Relaxed structures from a DFT study of interstitial H near the interface of amorphous Al2O3 on amorphous In3GaZn2O8

They can include metastable forms and reference structures, such as a clean host or a free molecule. Learned potentials proposed many of the starting structures, and made any amorphous part.

A periodic cell (Al52Ga10HIn30O158Zn20, charge +1), relaxed in r2SCAN:
271
Lattice="11 0 0 0 11 0 0 0 26.1985" pbc="T T T"
O 7.569 9.452 0.234
O 0.351 10.06 0.226
In 8.266 3.513 0.384
In 2.576 3.735 0.627
O 5.566 7.161 0.638
Zn 6.955 0.208 0.766
Zn 3.593 0.318 0.757
Ga 5.747 5.266 1.032
O 5.999 3.189 1.111
O 9.249 5.152 1.09
In 3.503 7.46 1.145
In 9.423 9.114 1.074
O 1.345 7.723 1.192
O 3.865 5.22 1.423
In 0.111 6.025 1.412
Zn 0.079 2.415 1.623
O 9.207 2.262 1.732
O 3.277 9.668 1.756
O 3.29 2.015 1.879
Zn 1.345 9.722 1.983
O 1.069 3.974 2.284
O 5.877 0.053 2.397
O 9.466 7.491 2.409
O 0.889 0.801 2.587
O 8.866 10.523 2.562
In 5.392 2.049 2.696
O 6.528 5.608 2.75
Zn 8.442 5.773 2.735
O 4.041 7.273 3.226
Zn 4.109 5.021 3.395
Ga 10.339 0.112 3.486
Ga 2.377 1.601 3.487
Zn 8.88 2.758 3.54
O 0.225 9.441 3.65
In 4.249 9.5 3.607
O 0.6 6.509 3.66
O 7.194 1.95 3.942
O 4.689 3.348 4.075
O 9.487 4.513 4.139
Ga 10.197 7.726 4.107
In 7.261 10.711 4.126
O 3.52 0.383 4.312
In 0.693 4.45 4.316
Zn 2.391 7.08 4.324
O 6.101 8.988 4.308
In 6.206 6.919 4.495
O 10.054 1.507 4.61
O 2.761 5.243 4.798
O 1.732 2.569 4.928
O 8.435 7.114 4.966
O 2.878 8.739 5.237
Zn 1.114 9.474 5.413
In 6.173 2.876 5.571
O 6.607 5.007 5.612
O 8.791 10.184 5.578
O 10.781 8.052 5.903
O 6.308 0.578 5.998
In 8.666 5.089 5.982
Zn 4.271 0.613 6.075
O 5.091 6.995 6.304
In 9.065 1.113 6.394
Zn 1.225 1.503 6.517
In 2.799 4.038 6.469
O 0.609 4.756 6.456
O 4.361 2.515 6.614
O 8.037 3.026 6.693
H 10.718 3.28 6.834
In 8.836 8.401 6.799
O 0.891 10.67 6.887
Zn 0.381 6.549 7.065
In 3.839 8.33 7.142
O 10.566 2.409 7.28
Zn 5.698 5.484 7.306
O 9.36 6.303 7.558
O 4.264 10.368 7.619
O 2.054 2.615 7.901
O 1.752 7.801 7.871
O 7.172 8.757 7.969
In 6.447 10.775 7.971
O 4.028 4.759 8.155
O 8.418 0.639 8.325
Ga 0.865 9.476 8.27
In 4.007 2.521 8.727
In 7.744 2.804 8.824
O 10.117 9.102 8.799
O 5.956 1.708 8.891
O 6.775 4.843 8.859
In 0.377 3.011 9.23
Zn 8.614 5.573 9.223
O 4.376 8.062 9.242
O 9.419 3.82 9.707
Zn 2.261 7.518 9.823
O 1.83 9.637 9.84
In 6.556 8.16 9.89
In 3.986 10.105 9.887
O 3.347 1.07 10.097
O 10.926 1.153 10.067
In 4.785 5.213 10.094
O 6.133 10.224 10.148
In 9.219 0.04 10.165
O 1.871 3.755 10.426
O 8.486 7.163 10.37
Ga 10.134 8.024 10.359
O 0.509 6.876 10.6
Zn 1.551 0.407 10.68
O 4.661 3.252 10.723
Zn 5.95 1.581 10.909
O 7.958 1.647 10.86
O 3.186 6.342 11.071
O 6.001 6.514 11.148
O 9.825 9.502 11.511
Ga 3.039 2.744 11.599
In 9.113 2.958 11.948
In 1.427 5.311 11.862
O 3.73 9.55 12.017
Zn 7.843 6.417 12.14
O 2.049 1.321 12.307
In 4.485 7.494 12.314
O 10.81 3.964 12.393
O 7.881 4.559 12.586
O 5.286 1.241 12.684
O 6.243 8.589 12.677
Zn 5.493 10.356 12.839
O 2.919 4.093 12.857
O 9.988 1.361 13.255
Ga 9.904 8.973 13.301
O 8.688 7.572 13.482
Ga 0.801 1.438 13.604
In 2.441 9.47 13.65
O 0.61 8.384 13.707
O 0.868 5.67 13.977
O 3.381 7.532 14.007
Al 10.926 4.223 14.123
Ga 5.879 2.061 14.197
O 5.665 3.901 14.264
Al 7.497 4.241 14.285
O 7.707 2.421 14.386
Zn 3.831 4.493 14.399
In 7.122 8.51 14.588
O 1.3 10.959 14.576
O 0.902 2.89 14.719
O 6.34 10.466 14.676
O 9.396 9.926 14.821
Al 0.732 7.093 14.925
O 9.404 4.515 14.974
In 9.119 1.075 15.202
O 7.256 5.729 15.346
O 3.05 9.397 15.715
O 10.191 7.261 15.838
O 5.24 1.587 15.921
O 4.032 5.783 15.915
Al 8.955 5.976 15.935
Al 3.621 7.646 15.859
O 5.602 7.699 15.943
O 1.897 6.888 16.201
Al 6.126 0.074 16.297
O 2.992 3.538 16.271
Al 9.756 8.963 16.313
Al 1.809 10.536 16.275
Al 5.752 5.873 16.399
Al 1.206 2.655 16.481
O 8.066 8.476 16.622
O 10.364 2.074 16.666
Al 2.351 5.205 16.697
O 7.812 0.411 16.784
O 2.038 1.16 16.876
Al 4.528 2.886 16.949
O 0.274 9.729 16.938
O 0.626 4.322 17.028
O 5.725 4.196 17.218
Al 9.764 3.583 17.407
O 5.478 9.86 17.398
O 8.874 5.165 17.506
Al 6.524 8.293 17.493
O 8.025 2.894 17.827
O 3.829 7.767 17.862
O 6.606 6.428 17.967
Al 7.253 4.47 18.111
O 2.575 10.277 18.212
Al 7.903 1.238 18.344
O 4.193 2.051 18.445
O 2.527 5.319 18.449
Al 4.069 9.419 18.352
Al 2.529 1.156 18.709
Al 0.818 9.635 18.677
O 1.412 2.592 18.817
Al 2.692 6.978 18.957
Al 1.092 4.389 19.094
O 6.454 0.626 19.164
O 10.179 3.509 19.193
O 1.313 8.019 19.169
O 6.81 8.575 19.248
O 10.133 9.109 19.275
O 9.314 0.901 19.365
O 0.02 5.772 19.453
O 0.77 0.222 19.566
Al 10.871 1.869 19.55
Al 7.196 6.843 19.693
O 7.486 4.77 19.866
Al 10.648 7.459 19.919
Al 5.061 1.579 19.959
Al 9.416 5.061 19.973
O 8.906 6.834 20.049
O 4.512 9.391 20.144
Al 6.362 10.027 20.292
Al 9.462 10.372 20.266
O 3.337 0.914 20.396
O 3.411 6.809 20.555
O 1.822 4.334 20.904
O 5.914 6.428 20.874
O 5.899 2.871 20.955
O 7.953 10.239 21.076
O 0.418 1.919 21.287
Al 6.121 4.673 21.311
Al 4.804 7.799 21.305
O 5.553 0.403 21.388
Al 0.933 0.204 21.466
Al 3.777 10.52 21.477
O 9.822 4.65 21.647
Al 2.926 5.52 21.648
O 0.138 7.447 21.634
O 2.067 9.845 21.556
O 10.393 10.413 21.744
O 6.144 8.82 21.978
Al 1.362 3.11 22.088
O 4.348 4.599 22.205
Al 6.49 1.716 22.282
Al 1.689 8.167 22.4
Al 0.099 5.768 22.538
O 3.603 8.273 22.603
O 8.156 2.284 22.688
Al 7.547 9.579 22.659
O 7.17 4.858 22.821
O 1.872 6.315 22.819
O 2.754 2.416 22.999
Al 8.798 4.075 22.975
O 0.635 4.053 23.339
O 3.967 10.92 23.292
O 0.992 0.426 23.437
Al 10.439 9.995 23.437
Al 4.128 3.413 23.505
O 8.967 8.898 23.479
O 7.03 0.083 23.585
O 5.578 2.399 23.678
O 9.823 5.892 23.796
Al 2.632 0.861 23.874
O 0.735 8.81 23.881
O 4.984 6.426 24.108
Al 8.495 1.445 24.246
Al 6.539 5.762 24.227
Al 4.113 7.891 24.229
Al 5.395 10.786 24.341
Al 9.235 7.381 24.432
O 9.814 0.303 24.584
O 9.325 3.361 24.605
O 7.537 7.111 24.843
O 5.357 9.088 24.826
Al 0.054 3.845 24.962
O 4.002 3.392 25.289
Al 0.514 0.6 25.363
O 2.802 8.033 25.381
O 2.332 0.605 25.55
Al 5.676 2.574 25.572
O 6.602 4.615 25.572
Al 1.014 8.4 25.643
O 7.452 1.767 25.657
O 5.172 0.754 25.823
O 10.257 7.751 25.824
Al 6.526 8.2 25.824
O 0.446 2.325 25.863
O 1.005 4.941 25.976

A periodic cell (Al52Ga10HIn30O158Zn20, charge +1), relaxed in r2SCAN:
271
Lattice="11 0 0 0 11 0 0 0 26.1985" pbc="T T T"
O 0.33 10.084 0.216
O 7.527 9.472 0.262
In 8.255 3.514 0.354
In 2.54 3.744 0.624
O 5.544 7.154 0.643
Zn 6.896 0.229 0.815
Zn 3.58 0.335 0.77
O 9.217 5.178 1.02
Ga 5.718 5.256 1.048
In 3.473 7.459 1.122
In 9.392 9.139 1.083
O 5.948 3.193 1.152
O 1.323 7.753 1.181
O 3.834 5.22 1.427
In 0.062 6.07 1.369
Zn 0.036 2.379 1.6
O 9.166 2.247 1.7
O 3.269 9.675 1.752
O 3.283 2.028 1.914
Zn 1.329 9.73 1.972
O 1.042 3.929 2.245
O 9.433 7.501 2.406
O 5.836 0.111 2.452
O 0.855 0.772 2.584
O 8.851 10.526 2.595
Zn 8.436 5.742 2.696
In 5.313 2.126 2.791
O 6.512 5.623 2.761
O 3.953 7.261 3.206
Zn 4.084 5.175 3.419
Ga 10.317 0.086 3.547
Ga 2.329 1.549 3.47
Zn 8.855 2.753 3.508
O 0.564 6.492 3.612
In 4.28 9.489 3.578
O 0.232 9.428 3.66
O 7.15 1.99 3.925
O 9.444 4.526 4.033
Ga 10.191 7.724 4.103
O 4.66 3.516 4.221
In 0.656 4.417 4.244
O 6.14 8.955 4.245
In 7.278 10.719 4.156
O 3.532 0.387 4.297
Zn 2.306 7.132 4.306
In 6.342 6.907 4.537
O 10.052 1.549 4.585
O 1.769 2.587 4.897
O 2.609 5.289 4.856
O 8.504 7.139 5.011
O 2.91 8.747 5.238
Zn 1.141 9.486 5.42
In 6.312 2.867 5.622
O 6.76 5.001 5.646
O 8.9 10.225 5.58
O 10.845 8.03 5.896
Zn 4.334 0.496 6.047
O 6.358 0.498 5.978
In 8.831 5.068 6.004
In 3.193 3.867 6.173
O 0.1 4.76 6.32
O 5.126 6.939 6.267
In 9.262 1.131 6.48
Zn 1.25 1.578 6.557
O 4.544 2.36 6.635
O 8.118 2.995 6.734
H 10.954 3.812 6.755
In 8.898 8.439 6.824
O 0.95 10.698 6.89
In 3.878 8.272 7.125
Zn 0.344 6.572 7.155
O 10.663 2.47 7.29
Zn 5.839 5.496 7.32
O 9.372 6.378 7.63
O 4.31 10.309 7.61
O 2.169 2.807 7.758
O 1.77 7.763 7.869
O 7.191 8.75 7.95
In 6.493 10.778 7.979
O 4.174 4.71 8.08
Ga 0.909 9.477 8.258
O 8.456 0.614 8.355
In 4.034 2.539 8.721
In 7.792 2.796 8.848
O 10.164 9.099 8.786
O 5.992 1.704 8.917
O 6.847 4.84 8.897
In 0.414 2.978 9.182
O 4.399 8.024 9.224
Zn 8.668 5.572 9.27
O 9.458 3.816 9.745
Zn 2.288 7.509 9.826
O 1.866 9.612 9.831
In 6.583 8.145 9.871
In 4.015 10.094 9.861
O 3.336 1.059 10.031
O 10.966 1.142 10.087
In 4.82 5.212 10.054
O 6.15 10.199 10.149
In 9.248 0.055 10.206
O 1.876 3.732 10.407
O 8.509 7.181 10.396
Ga 10.16 8.029 10.354
O 0.527 6.867 10.59
Zn 1.583 0.379 10.692
O 4.666 3.255 10.724
Zn 5.972 1.605 10.921
O 7.979 1.652 10.885
O 3.207 6.315 11.057
O 6.016 6.511 11.139
O 9.863 9.502 11.516
Ga 3.044 2.75 11.591
In 9.146 2.981 11.939
In 1.437 5.302 11.854
O 3.741 9.542 11.999
Zn 7.848 6.428 12.152
O 2.085 1.312 12.308
In 4.495 7.482 12.303
O 10.839 3.97 12.411
O 7.9 4.567 12.593
O 5.3 1.235 12.68
O 6.248 8.575 12.688
Zn 5.507 10.347 12.824
O 2.917 4.087 12.857
O 10.006 1.367 13.252
Ga 9.918 8.973 13.308
O 8.698 7.577 13.495
Ga 0.821 1.44 13.598
In 2.458 9.467 13.644
O 0.622 8.383 13.712
O 0.891 5.671 13.991
O 3.397 7.533 14.001
Al 10.945 4.226 14.14
Ga 5.888 2.056 14.196
O 5.671 3.898 14.255
Al 7.504 4.238 14.286
O 7.713 2.422 14.397
Zn 3.837 4.493 14.393
In 7.127 8.513 14.594
O 1.312 10.955 14.567
O 0.911 2.882 14.728
O 6.344 10.469 14.673
O 9.403 9.93 14.824
Al 0.739 7.095 14.933
O 9.417 4.514 14.984
In 9.13 1.078 15.199
O 7.261 5.726 15.349
O 3.058 9.396 15.713
O 10.196 7.262 15.845
O 5.241 1.587 15.919
O 4.037 5.782 15.91
Al 8.96 5.976 15.939
Al 3.628 7.646 15.856
O 5.606 7.699 15.945
O 1.905 6.894 16.207
Al 6.129 0.074 16.293
O 2.993 3.539 16.275
Al 9.758 8.965 16.316
Al 1.812 10.534 16.268
Al 5.755 5.872 16.399
Al 1.208 2.653 16.492
O 8.069 8.479 16.627
O 10.366 2.074 16.675
Al 2.355 5.206 16.695
O 7.814 0.413 16.784
O 2.039 1.155 16.874
Al 4.528 2.885 16.948
O 0.277 9.731 16.936
O 0.625 4.326 17.029
O 5.725 4.196 17.219
Al 9.762 3.586 17.408
O 5.481 9.863 17.398
O 8.873 5.167 17.512
Al 6.525 8.294 17.495
O 8.023 2.896 17.832
O 3.834 7.768 17.863
O 6.606 6.428 17.969
Al 7.251 4.471 18.115
O 2.575 10.274 18.214
Al 7.9 1.239 18.344
O 4.189 2.048 18.442
O 2.526 5.321 18.448
Al 4.071 9.421 18.351
Al 2.525 1.152 18.707
Al 0.816 9.637 18.676
O 1.408 2.592 18.808
Al 2.69 6.98 18.952
Al 1.09 4.39 19.092
O 6.451 0.628 19.171
O 10.176 3.511 19.197
O 1.308 8.019 19.166
O 6.806 8.576 19.251
O 10.129 9.112 19.274
O 9.309 0.9 19.368
Al 10.867 1.869 19.546
O 0.016 5.771 19.462
O 0.769 0.225 19.565
Al 7.192 6.843 19.695
O 7.478 4.771 19.872
Al 10.643 7.461 19.919
Al 5.051 1.579 19.956
Al 9.41 5.062 19.979
O 8.901 6.836 20.048
O 4.507 9.396 20.146
Al 6.356 10.029 20.295
Al 9.452 10.37 20.268
O 3.333 0.915 20.396
O 3.406 6.81 20.551
O 1.82 4.331 20.898
O 5.908 6.433 20.876
O 5.878 2.878 20.953
O 7.946 10.236 21.084
O 0.411 1.922 21.285
Al 6.104 4.679 21.314
Al 4.794 7.802 21.302
O 5.544 0.406 21.395
Al 0.924 0.208 21.468
Al 3.768 10.521 21.483
Al 2.916 5.523 21.643
O 0.128 7.454 21.633
O 2.058 9.851 21.559
O 9.796 4.656 21.662
O 10.385 10.416 21.745
O 6.131 8.822 21.982
Al 1.355 3.113 22.087
O 4.337 4.604 22.21
Al 6.452 1.731 22.279
Al 1.677 8.172 22.399
Al 0.089 5.777 22.546
O 3.595 8.279 22.598
O 8.126 2.262 22.686
Al 7.534 9.574 22.663
O 7.154 4.851 22.828
O 1.867 6.323 22.812
O 2.744 2.417 22.997
Al 8.764 4.03 22.957
O 0.633 4.063 23.333
O 3.955 10.922 23.302
O 0.981 0.432 23.444
Al 10.422 9.997 23.437
Al 4.109 3.421 23.511
O 8.951 8.896 23.486
O 7.02 0.072 23.608
O 5.554 2.401 23.686
O 9.857 5.917 23.828
Al 2.622 0.869 23.883
O 0.718 8.816 23.877
O 4.973 6.427 24.111
Al 8.429 1.393 24.242
Al 6.525 5.755 24.239
Al 4.101 7.892 24.224
Al 9.223 7.386 24.447
Al 5.378 10.785 24.358
O 9.79 0.305 24.576
O 9.301 3.382 24.59
O 5.343 9.085 24.833
Al 0.022 3.886 24.949
O 7.524 7.105 24.862
Al 0.493 0.624 25.349
O 3.972 3.394 25.296
O 2.783 8.043 25.368
O 2.315 0.634 25.562
Al 5.647 2.586 25.595
O 6.559 4.593 25.578
Al 0.995 8.426 25.638
O 7.415 1.775 25.66
O 5.15 0.757 25.834
O 0.422 2.352 25.845
O 10.236 7.777 25.84
Al 6.51 8.199 25.84
O 0.986 4.972 25.968

A periodic cell (Al52Ga10HIn30O158Zn20, charge +1), relaxed in r2SCAN:
271
Lattice="11 0 0 0 11 0 0 0 26.1985" pbc="T T T"
O 0.324 10.074 0.217
O 7.52 9.468 0.258
In 8.246 3.516 0.365
In 2.537 3.735 0.639
O 5.533 7.153 0.644
Zn 6.904 0.233 0.803
Zn 3.582 0.329 0.771
O 9.211 5.185 1.004
Ga 5.709 5.255 1.052
In 3.46 7.45 1.118
In 9.387 9.127 1.071
O 5.948 3.191 1.156
O 1.311 7.74 1.176
O 3.828 5.213 1.433
In 0.066 6.048 1.398
Zn 0.036 2.397 1.619
O 9.166 2.24 1.698
O 3.259 9.67 1.752
O 3.279 2.024 1.921
Zn 1.321 9.72 1.967
O 1.038 3.939 2.283
O 5.837 0.107 2.438
O 9.422 7.503 2.404
O 0.854 0.779 2.59
O 8.845 10.527 2.576
Zn 8.425 5.745 2.685
In 5.31 2.12 2.793
O 6.5 5.623 2.765
O 3.929 7.254 3.201
Zn 4.072 5.171 3.427
Ga 10.311 0.088 3.528
Ga 2.33 1.545 3.481
Zn 8.839 2.751 3.502
O 0.552 6.499 3.614
In 4.255 9.466 3.58
O 0.225 9.432 3.65
O 7.141 1.98 3.935
O 9.414 4.524 3.998
Ga 10.176 7.732 4.104
In 7.258 10.694 4.122
O 4.662 3.514 4.224
O 3.55 0.384 4.297
In 0.626 4.426 4.296
Zn 2.289 7.122 4.307
O 6.114 8.944 4.256
In 6.349 6.894 4.549
O 10.027 1.532 4.594
O 1.765 2.559 4.923
O 2.607 5.284 4.867
O 8.499 7.137 5.006
O 2.901 8.737 5.239
Zn 1.131 9.475 5.41
O 8.873 10.164 5.536
In 6.304 2.89 5.621
O 6.788 5.002 5.668
O 10.833 8.044 5.896
Zn 4.369 0.491 6.04
O 6.408 0.507 5.998
In 8.876 5.076 6.002
In 3.16 3.863 6.194
O 0.036 4.761 6.311
O 5.122 6.92 6.273
In 9.116 1.067 6.415
Zn 1.299 1.508 6.553
O 4.528 2.356 6.636
O 8.124 2.978 6.734
H 10.682 3.223 6.833
In 8.885 8.415 6.832
O 0.961 10.666 6.897
Zn 0.357 6.522 7.08
In 3.872 8.259 7.122
O 10.63 2.339 7.298
Zn 5.843 5.485 7.331
O 9.353 6.414 7.645
O 4.317 10.298 7.597
O 2.131 2.78 7.776
O 1.762 7.738 7.863
O 7.186 8.746 7.97
In 6.479 10.763 8.002
O 4.168 4.689 8.087
O 8.454 0.597 8.344
Ga 0.906 9.44 8.255
In 4.031 2.527 8.725
In 7.795 2.786 8.848
O 10.157 9.119 8.813
O 5.993 1.697 8.918
O 6.844 4.822 8.911
In 0.436 3.017 9.199
O 4.397 8.014 9.222
Zn 8.666 5.576 9.257
O 9.48 3.816 9.708
Zn 2.284 7.486 9.816
O 1.86 9.6 9.83
In 6.583 8.14 9.891
In 4.004 10.074 9.862
O 3.34 1.041 10.02
O 10.981 1.164 10.057
In 4.822 5.197 10.064
In 9.284 0.04 10.175
O 6.134 10.196 10.165
O 1.907 3.751 10.415
O 8.509 7.175 10.409
Ga 10.16 8.022 10.364
O 0.53 6.866 10.607
Zn 1.586 0.382 10.674
O 4.672 3.238 10.73
Zn 5.983 1.576 10.917
O 8 1.64 10.863
O 3.212 6.311 11.059
O 6.017 6.498 11.147
O 9.87 9.502 11.523
Ga 3.056 2.754 11.607
In 9.15 2.961 11.944
In 1.444 5.308 11.868
O 3.74 9.533 12.004
Zn 7.855 6.415 12.157
O 2.082 1.316 12.296
In 4.497 7.473 12.308
O 10.844 3.959 12.402
O 7.905 4.551 12.588
O 5.305 1.228 12.678
O 6.25 8.569 12.686
Zn 5.504 10.339 12.823
O 2.922 4.089 12.87
O 10.012 1.359 13.252
Ga 9.919 8.97 13.31
O 8.7 7.572 13.498
Ga 0.827 1.435 13.596
In 2.457 9.456 13.647
O 0.621 8.378 13.72
O 0.88 5.667 13.99
O 3.396 7.521 14.005
Al 10.943 4.218 14.135
Ga 5.891 2.046 14.197
O 5.676 3.889 14.253
Al 7.507 4.229 14.283
O 7.717 2.411 14.391
Zn 3.845 4.487 14.406
In 7.127 8.508 14.594
O 1.32 10.952 14.566
O 0.913 2.877 14.725
O 6.342 10.463 14.673
O 9.404 9.926 14.827
Al 0.735 7.088 14.939
O 9.415 4.508 14.979
In 9.132 1.07 15.202
O 7.261 5.719 15.345
O 3.057 9.388 15.715
O 5.242 1.581 15.919
O 4.038 5.776 15.918
Al 8.959 5.968 15.937
O 10.194 7.256 15.85
Al 3.628 7.639 15.86
O 5.606 7.693 15.946
O 1.905 6.885 16.208
Al 6.129 0.068 16.294
O 2.995 3.533 16.276
Al 9.757 8.96 16.321
Al 1.814 10.529 16.271
Al 5.758 5.867 16.401
Al 1.209 2.648 16.49
O 8.067 8.477 16.628
O 10.367 2.069 16.672
Al 2.354 5.198 16.701
O 7.813 0.408 16.785
O 2.039 1.152 16.876
O 0.277 9.727 16.937
Al 4.53 2.878 16.95
O 0.625 4.32 17.026
O 5.727 4.189 17.218
Al 9.762 3.579 17.409
O 5.478 9.857 17.398
O 8.872 5.159 17.509
Al 6.523 8.289 17.497
O 8.024 2.889 17.832
O 3.832 7.763 17.866
O 6.606 6.423 17.969
Al 7.251 4.464 18.116
O 2.573 10.271 18.214
Al 7.898 1.233 18.346
O 4.189 2.044 18.445
Al 4.068 9.416 18.353
O 2.524 5.315 18.452
Al 2.524 1.149 18.71
Al 0.815 9.635 18.678
O 1.407 2.588 18.811
Al 2.687 6.975 18.955
Al 1.087 4.386 19.097
O 6.449 0.624 19.17
O 10.176 3.506 19.196
O 1.306 8.016 19.167
O 6.802 8.571 19.252
O 10.127 9.109 19.273
O 9.308 0.896 19.368
Al 10.866 1.865 19.55
O 0.013 5.769 19.455
O 0.768 0.222 19.568
Al 7.188 6.838 19.697
O 7.478 4.767 19.872
Al 10.64 7.457 19.917
Al 5.051 1.576 19.961
Al 9.409 5.058 19.976
O 8.899 6.832 20.047
O 4.503 9.392 20.146
Al 6.352 10.025 20.296
Al 9.449 10.366 20.269
O 3.33 0.912 20.398
O 3.401 6.806 20.555
O 1.811 4.331 20.906
O 5.903 6.427 20.875
O 5.878 2.874 20.957
O 7.942 10.234 21.082
O 0.408 1.919 21.288
Al 6.101 4.674 21.318
Al 4.791 7.798 21.304
O 5.542 0.403 21.395
Al 0.921 0.205 21.472
Al 3.765 10.519 21.484
O 0.123 7.449 21.632
O 2.054 9.848 21.559
O 9.803 4.649 21.654
Al 2.911 5.521 21.65
O 10.381 10.413 21.746
O 6.128 8.819 21.983
Al 1.345 3.112 22.095
O 4.331 4.601 22.214
Al 6.457 1.726 22.288
Al 1.671 8.171 22.399
Al 0.082 5.773 22.544
O 3.589 8.277 22.598
O 8.127 2.278 22.69
Al 7.526 9.579 22.665
O 7.149 4.857 22.831
O 1.858 6.32 22.818
O 2.735 2.417 23.004
Al 8.772 4.061 22.971
O 0.623 4.061 23.343
O 3.951 10.922 23.302
O 0.978 0.43 23.447
Al 10.414 9.995 23.44
Al 4.103 3.418 23.517
O 8.942 8.896 23.486
O 7.012 0.081 23.6
O 5.549 2.402 23.689
O 9.816 5.901 23.805
Al 2.618 0.866 23.886
O 0.712 8.814 23.875
O 4.961 6.426 24.113
Al 8.449 1.427 24.248
Al 6.512 5.754 24.241
Al 4.094 7.894 24.224
Al 9.207 7.38 24.44
Al 5.375 10.788 24.357
O 9.788 0.308 24.579
O 9.303 3.366 24.598
O 5.335 9.087 24.833
O 7.51 7.105 24.862
Al 0.026 3.865 24.964
O 3.966 3.39 25.302
Al 0.492 0.613 25.357
O 2.773 8.038 25.366
O 2.313 0.623 25.565
Al 5.644 2.587 25.595
O 6.55 4.591 25.58
Al 0.984 8.413 25.634
O 7.414 1.778 25.661
O 5.148 0.758 25.835
O 10.227 7.769 25.824
Al 6.498 8.199 25.84
O 0.425 2.339 25.861
O 0.98 4.956 25.984
